Relaxed surfaces of K3SbSeTe3 (R3m)

Miller indices refer to the conventional cell with roughly a = 11.9 Å, c = 6.9 Å. A slab's termination, or an adsorbate's site, needn't be the most stable one. Unless it was free, the lattice is the bulk crystal's, which may come from another functional.

A (11-20) slab (9 K, 3 Sb, 3 Se and 9 Te atoms), relaxed in r2SCAN+rVV10:
24
Lattice="7.1046 0 0 2.3682 6.872 0 0 0 33.0512" pbc="T T F"
K 7.128 4.901 7.964
Te 3.454 5.699 8.255
Sb 0.127 0.027 10.514
Se 7.107 6.777 10.472
Te 7.87 2.682 10.596
K 4.325 3.112 10.586
Te 3.352 5.633 12.79
K 6.965 5.304 13.345
K 2.115 1.896 13.761
Te 5.571 2.188 14.273
Se 2.169 3.52 16.526
Sb 4.672 3.473 16.526
Te 5.614 6.049 16.526
K 9.283 6.735 16.526
Te 5.571 2.188 18.779
K 2.115 1.896 19.29
K 6.965 5.304 19.706
Te 3.352 5.633 20.261
Sb 0.127 0.027 22.537
Te 7.87 2.682 22.455
K 4.325 3.112 22.466
Se 7.107 6.777 22.58
Te 3.454 5.699 24.796
K 7.128 4.901 25.087

A (02-21) slab (9 K, 3 Sb, 3 Se and 9 Te atoms), relaxed in r2SCAN+rVV10 with the first 8 atoms held:
24
Lattice="8.3461 0 0 -0.1413 8.345 0 0 0 27.0503" pbc="T T F"
Te 1.442 1.467 11.952
Se 6.65 6.763 12.052
K 7.959 4.11 13.338
K 3.974 8.028 13.338
Sb 8.069 8.207 13.52
K 3.786 3.851 13.593
Te 6.588 1.413 15.098
Te 1.301 6.611 15.098
Te 5.65 5.747 7.794
Se 2.669 2.715 7.868
K 3.929 0.043 9.19
K -0.023 3.929 9.19
Sb 4.072 4.142 9.321
K 7.932 8.067 9.476
Te 5.656 2.511 10.89
Te 2.415 5.697 10.89
Te 5.482 5.576 16.081
Se 2.453 2.495 16.192
K 8.151 3.827 17.451
K 3.688 8.214 17.451
Sb 3.888 3.955 17.663
K 7.801 7.934 17.778
Te 5.474 2.392 19.21
Te 2.299 5.513 19.21

A (13-41) slab (12 K, 4 Sb, 4 Se and 12 Te atoms), relaxed in r2SCAN+rVV10 with the first 13 atoms held:
32
Lattice="8.3461 0 0 3.8905 13.1262 0 0 0 27.5176" pbc="T T F"
Se 2.477 5.901 11.496
Te 1.442 1.511 11.781
K 8.147 7.509 12.314
Sb 3.896 7.736 12.43
Te 5.615 0.848 13.085
Te 10.619 9.708 13.433
K 3.786 3.794 13.559
K 7.959 3.629 13.883
Se 6.509 11.115 14.148
Te 5.474 6.725 14.433
K 3.833 12.723 14.966
Sb 7.928 12.95 15.082
Te 9.647 6.061 15.737
Te 1.556 3.519 7.805
K 4.023 6.072 8.696
Se 6.834 0.746 8.828
Sb 8.264 2.576 9.718
K 4.166 2.287 9.765
Te 5.387 8.856 10.399
Te 6.626 4.516 10.774
K 3.54 11.814 10.982
K 7.654 11.651 11.251
K 7.855 8.984 16.122
Te 2.397 1.713 16.172
K 3.581 8.682 16.555
Se 6.478 3.326 16.659
Te 9.519 11.904 17.086
Sb 7.858 5.167 17.664
K 3.779 4.563 17.921
Te 6.195 7.136 18.548
K 7.876 1.268 18.645
Te 9.206 4.213 19.783

A (10-11) slab (9 K, 3 Sb, 3 Se and 9 Te atoms), relaxed in r2SCAN+rVV10 with the first 12 atoms held:
24
Lattice="7.2686 0 0 -2.477 6.8336 0 0 0 33.1093" pbc="T T F"
Te 3.405 4.857 12.994
K 5.203 1.921 13.63
K 0.033 5.546 13.63
Se 0.974 1.389 14.573
K 2.51 3.58 16.376
Sb 0.159 0.227 16.632
Te 4.684 0.223 16.638
Te -1.386 4.48 16.638
Te 1.091 1.555 18.844
K 4.987 2.245 19.48
K 0.411 5.453 19.48
Se 3.451 4.921 20.422
K 0.512 5.717 8.092
Se 3.477 4.658 8.674
Te -0.185 3.63 10.635
K 7.122 0.182 10.651
Sb 2.554 3.573 10.73
Te 3.347 0.961 10.8
K -0.055 0.35 22.277
Te 3.449 1.119 22.393
Sb 2.654 3.732 22.48
Te -0.083 3.787 22.499
Te 3.581 4.935 24.753
K 0.216 5.888 25.107
